Relaxed structures: P63mc CdSe(10-10) on Pnma SrCaSi(001)

4 cells of CdSe(10-10) on 3 of SrCaSi(001), with [1-21-3] along [100]; the film is strained by +1.6% and −4.1% in the plane and +1.5% along its normal. The learned potential PET-MAD placed the film on the substrate, for up to three pairs of terminations. DFT then relaxed up to 6 Å on each side of the interface, with the rest of the substrate held and the rest of the film rigid, and the same atoms of each slab alone.

The interface (30 Ca, 48 Cd, 48 Se, 30 Si and 30 Sr atoms), relaxed in r2SCAN+rVV10:
186
Lattice="0 8.0662 0 -14.7329 0 0 0 0 57.6" pbc="T T F"
Sr -11.049 3.732 6.975
Sr -6.138 3.732 6.975
Sr -1.227 3.732 6.975
Si -13.506 1.974 7.788
Si -8.595 1.974 7.788
Si -3.684 1.974 7.788
Ca -13.512 7.08 7.802
Ca -8.601 7.08 7.802
Ca -3.69 7.08 7.802
Ca -11.05 1.132 9.252
Ca -6.139 1.132 9.252
Ca -1.228 1.132 9.252
Si -11.055 6.144 9.406
Si -6.144 6.144 9.406
Si -1.233 6.144 9.406
Sr -13.506 3.935 10.185
Sr -8.595 3.935 10.185
Sr -3.684 3.935 10.185
Sr -13.503 7.945 11.467
Sr -8.592 7.945 11.467
Sr -3.681 7.945 11.467
Si -11.05 2.153 12.14
Si -6.139 2.153 12.14
Si -1.228 2.153 12.14
Ca -11.05 5.225 12.431
Ca -6.139 5.225 12.431
Ca -1.228 5.225 12.431
Ca -13.505 2.841 13.78
Ca -8.594 2.841 13.78
Ca -3.683 2.841 13.78
Si -13.505 5.913 14.072
Si -8.594 5.913 14.072
Si -3.683 5.913 14.072
Sr -11.05 0.173 14.739
Sr -6.139 0.173 14.739
Sr -1.228 0.173 14.739
Sr -11.05 4.206 16.025
Sr -6.139 4.206 16.025
Sr -1.228 4.206 16.025
Si -13.505 1.88 16.692
Si -8.594 1.88 16.692
Si -3.683 1.88 16.692
Ca -13.505 6.874 16.984
Ca -8.594 6.874 16.984
Ca -3.683 6.874 16.984
Ca -11.05 1.192 18.333
Ca -6.139 1.192 18.333
Ca -1.228 1.192 18.333
Si -11.05 6.186 18.624
Si -6.139 6.186 18.624
Si -1.228 6.186 18.624
Sr -13.505 3.86 19.292
Sr -8.594 3.86 19.292
Sr -3.683 3.86 19.292
Sr -13.505 7.893 20.578
Sr -8.594 7.893 20.578
Sr -3.683 7.893 20.578
Si -11.05 2.153 21.245
Si -6.139 2.153 21.245
Si -1.228 2.153 21.245
Ca -11.05 5.225 21.537
Ca -6.139 5.225 21.537
Ca -1.228 5.225 21.537
Ca -13.505 2.841 22.885
Ca -8.594 2.841 22.885
Ca -3.683 2.841 22.885
Si -13.505 5.913 23.177
Si -8.594 5.913 23.177
Si -3.683 5.913 23.177
Sr -6.205 0.176 23.826
Sr -11.002 0.128 23.906
Sr -1.204 0.172 23.904
Sr -11.034 3.964 25.108
Sr -6.158 4.132 25.079
Sr -1.194 4.141 25.108
Si -8.553 1.859 25.801
Si -3.62 1.914 25.835
Si -13.472 1.889 25.89
Ca -3.712 6.991 25.882
Ca -13.517 6.914 26.066
Ca -8.521 6.91 26.139
Si -10.958 5.882 27.354
Si -1.371 6.259 27.373
Ca -6.085 1.135 27.548
Si -5.989 6.192 27.561
Ca -1.033 1.068 27.666
Ca -11.17 0.928 27.77
Sr -3.589 3.992 28.195
Sr -8.517 3.813 28.416
Sr -13.621 4.573 28.733
Cd -3.513 7.189 28.932
Cd -10.639 6.206 29.808
Cd -7.12 6.684 29.844
Se -9.069 0.887 29.972
Se -5.551 2.606 30.028
Se -13.129 7.599 30.112
Se -1.468 4.125 30.494
Cd -14.584 1.964 31.197
Se -1.973 0.541 31.306
Se -12.338 3.24 31.391
Se -8.774 5.028 31.362
Cd -0.519 6.428 31.413
Se -4.944 6.722 31.388
Cd -11.23 0.826 31.575
Cd -7.673 2.523 31.587
Cd -4.067 4.241 31.58
Cd -2.008 1.388 33.832
Cd -5.633 7.45 33.806
Se -7.09 1.652 33.947
Cd -13.094 3.589 33.945
Cd -9.381 5.537 33.901
Se -14.506 5.806 33.891
Se -10.802 7.784 33.898
Se -3.398 3.64 34.013
Cd -9.392 1.51 35.205
Se -14.487 1.734 35.235
Cd -5.709 3.527 35.205
Se -10.803 3.75 35.235
Cd -2.025 5.543 35.205
Se -7.12 5.767 35.235
Cd -13.075 7.56 35.205
Se -3.437 7.783 35.235
Cd -3.872 0.498 37.725
Se -8.957 0.728 37.694
Cd -0.189 2.515 37.725
Se -5.274 2.745 37.694
Cd -11.238 4.531 37.725
Se -1.59 4.761 37.694
Cd -7.555 6.548 37.725
Se -12.64 6.778 37.694
Cd -11.233 0.502 39.011
Se -1.595 0.726 39.041
Cd -7.55 2.518 39.011
Se -12.645 2.742 39.041
Cd -3.867 4.535 39.011
Se -8.962 4.758 39.041
Cd -0.184 6.551 39.011
Se -5.279 6.775 39.041
Cd -2.03 1.506 41.531
Se -7.115 1.736 41.5
Cd -13.08 3.523 41.531
Se -3.432 3.753 41.5
Cd -9.397 5.539 41.531
Se -14.482 5.769 41.5
Cd -5.713 7.556 41.531
Se -10.798 7.786 41.5
Cd -9.392 1.51 42.817
Se -14.487 1.734 42.848
Cd -5.709 3.527 42.817
Se -10.803 3.75 42.848
Cd -2.025 5.543 42.817
Se -7.12 5.767 42.848
Cd -13.075 7.56 42.817
Se -3.437 7.783 42.848
Cd -3.872 0.498 45.337
Se -8.957 0.728 45.306
Cd -0.189 2.515 45.337
Se -5.274 2.745 45.306
Cd -11.238 4.531 45.337
Se -1.59 4.761 45.306
Cd -7.555 6.548 45.337
Se -12.64 6.778 45.306
Cd -11.254 0.548 46.563
Cd -7.571 2.564 46.563
Cd -3.888 4.581 46.563
Cd -0.205 6.598 46.563
Se -1.618 0.763 46.692
Se -12.668 2.78 46.692
Se -8.985 4.796 46.692
Se -5.302 6.813 46.692
Se -7.152 1.783 49.064
Se -3.469 3.8 49.064
Se -14.519 5.816 49.064
Se -10.835 7.833 49.064
Cd -1.994 1.524 49.236
Cd -13.043 3.541 49.236
Cd -9.36 5.557 49.236
Cd -5.677 7.574 49.236
Cd -9.65 1.97 49.766
Cd -5.967 3.986 49.766
Cd -2.284 6.003 49.766
Cd -13.333 8.019 49.766
Se -14.573 1.958 50.654
Se -10.889 3.975 50.654
Se -7.206 5.992 50.654
Se -3.523 8.008 50.654

The strained slab of P63mc CdSe(10-10) alone (48 Cd and 48 Se atoms), relaxed in r2SCAN+rVV10:
96
Lattice="0 8.0662 0 -14.7329 0 0 0 0 34.56" pbc="T T F"
Se -9.007 0.943 6.9
Se -5.324 2.958 6.898
Se -1.64 4.974 6.899
Se -12.69 6.989 6.899
Cd -4.091 0.953 7.787
Cd -0.407 2.97 7.788
Cd -11.457 4.984 7.786
Cd -7.774 7.003 7.788
Cd -11.162 0.513 8.31
Cd -7.479 2.534 8.312
Cd -3.795 4.548 8.31
Cd -0.113 6.564 8.312
Se -1.592 0.77 8.488
Se -12.642 2.785 8.489
Se -8.96 4.804 8.489
Se -5.275 6.819 8.488
Se -7.105 1.764 10.86
Se -3.422 3.781 10.859
Se -14.473 5.797 10.86
Se -10.789 7.815 10.859
Cd -2.019 1.544 10.991
Cd -13.068 3.56 10.99
Cd -9.386 5.578 10.991
Cd -5.702 7.592 10.991
Cd -9.356 1.496 12.213
Se -14.451 1.72 12.244
Cd -5.673 3.513 12.213
Se -10.768 3.736 12.244
Cd -1.99 5.529 12.213
Se -7.084 5.753 12.244
Cd -13.039 7.546 12.213
Se -3.401 7.77 12.244
Cd -3.836 0.484 14.733
Se -8.921 0.714 14.702
Cd -0.153 2.501 14.733
Se -5.238 2.731 14.702
Cd -11.203 4.517 14.733
Se -1.554 4.747 14.702
Cd -7.519 6.534 14.733
Se -12.604 6.764 14.702
Cd -11.198 0.488 16.019
Se -1.56 0.712 16.05
Cd -7.514 2.504 16.019
Se -12.609 2.728 16.05
Cd -3.831 4.521 16.019
Se -8.926 4.745 16.05
Cd -0.148 6.537 16.019
Se -5.243 6.761 16.05
Cd -1.994 1.492 18.54
Se -7.079 1.723 18.509
Cd -13.044 3.509 18.54
Se -3.396 3.739 18.509
Cd -9.361 5.526 18.54
Se -14.446 5.756 18.509
Cd -5.678 7.542 18.54
Se -10.763 7.772 18.509
Cd -9.356 1.496 19.825
Cd -5.673 3.513 19.825
Cd -1.99 5.529 19.825
Cd -13.039 7.546 19.825
Se -14.451 1.72 19.856
Se -10.768 3.736 19.856
Se -7.084 5.753 19.856
Se -3.401 7.77 19.856
Cd -3.836 0.484 22.346
Se -8.921 0.714 22.315
Cd -0.153 2.501 22.346
Se -5.238 2.731 22.315
Cd -11.203 4.517 22.346
Se -1.554 4.747 22.315
Cd -7.519 6.534 22.346
Se -12.604 6.764 22.315
Cd -11.219 0.534 23.571
Cd -7.535 2.551 23.571
Cd -3.852 4.567 23.571
Cd -0.169 6.584 23.571
Se -1.583 0.75 23.7
Se -12.632 2.766 23.7
Se -8.949 4.783 23.7
Se -5.266 6.799 23.7
Se -7.116 1.769 26.072
Se -3.433 3.786 26.072
Se -14.483 5.802 26.072
Se -10.8 7.819 26.072
Cd -1.958 1.51 26.245
Cd -13.007 3.527 26.245
Cd -9.324 5.543 26.245
Cd -5.641 7.56 26.245
Cd -9.614 1.956 26.774
Cd -5.931 3.972 26.774
Cd -2.248 5.989 26.774
Cd -13.297 8.005 26.774
Se -14.537 1.945 27.662
Se -10.854 3.961 27.662
Se -7.17 5.978 27.662
Se -3.487 7.994 27.662
